Relaxed crystal structures

SmFe2Si2 (I4/mmm), relaxed in r2SCAN:
{"group": "I4/mmm", "cell": {"a": 3.92, "c": 10.484}, "sites": [["Sm", "2a", 0, 0, 0], ["Fe", "4d", 0, 0.5, 0.25], ["Si", "4e", 0, 0, 0.3837]]}

SmFe2Si2 (I4/mmm), no spin, relaxed in r2SCAN:
{"group": "I4/mmm", "cell": {"a": 3.985, "c": 9.575}, "sites": [["Sm", "2a", 0, 0, 0], ["Fe", "4d", 0, 0.5, 0.25], ["Si", "4e", 0, 0, 0.3595]]}

SmRu2Si2 (I4/mmm), relaxed in LDA:
{"group": "I4/mmm", "cell": {"a": 4.128, "c": 9.552}, "sites": [["Sm", "2a", 0, 0, 0], ["Ru", "4d", 0, 0.5, 0.25], ["Si", "4e", 0, 0, 0.3671]]}

SmFe2Si2 (I4/mmm), relaxed in PBEsol:
{"group": "I4/mmm", "cell": {"a": 3.947, "c": 9.557}, "sites": [["Sm", "2a", 0, 0, 0], ["Fe", "4d", 0, 0.5, 0.25], ["Si", "4e", 0, 0, 0.3632]]}

SmRu2Si2 (P4/nmm), relaxed in r2SCAN:
{"group": "P4/nmm", "origin": 2, "cell": {"a": 4.211, "c": 9.53}, "sites": [["Sm", "2c", 0.25, 0.25, 0.7431], ["Si", "2a", 0.75, 0.25, 0], ["Ru", "2c", 0.25, 0.25, 0.124], ["Ru", "2b", 0.75, 0.25, 0.5], ["Si", "2c", 0.25, 0.25, 0.3823]]}

SmRu2Si2 (P21/m), relaxed in r2SCAN:
{"group": "P2_1/m", "cell": {"a": 4.359, "b": 4.156, "c": 9.241, "beta": 91.99}, "sites": [["Sm", "2e", 0.2641, 0.25, 0.7392], ["Si", "2e", 0.6771, 0.25, 0.002], ["Ru", "2e", 0.1768, 0.25, 0.1024], ["Ru", "2e", 0.751, 0.25, 0.4989], ["Si", "2e", 0.2419, 0.25, 0.3731]]}

SmRu2Si2 (Pnma), relaxed in r2SCAN:
{"group": "Pnma", "cell": {"a": 7.736, "b": 4.152, "c": 10.394}, "sites": [["Sm", "4c", 0.2436, 0.25, 0.3271], ["Ru", "4c", 0.1272, 0.25, 0.6357], ["Ru", "4c", 0.111, 0.25, 0.0445], ["Si", "4c", 0.4531, 0.25, 0.6574], ["Si", "4c", 0.4079, 0.25, 0.0275]]}
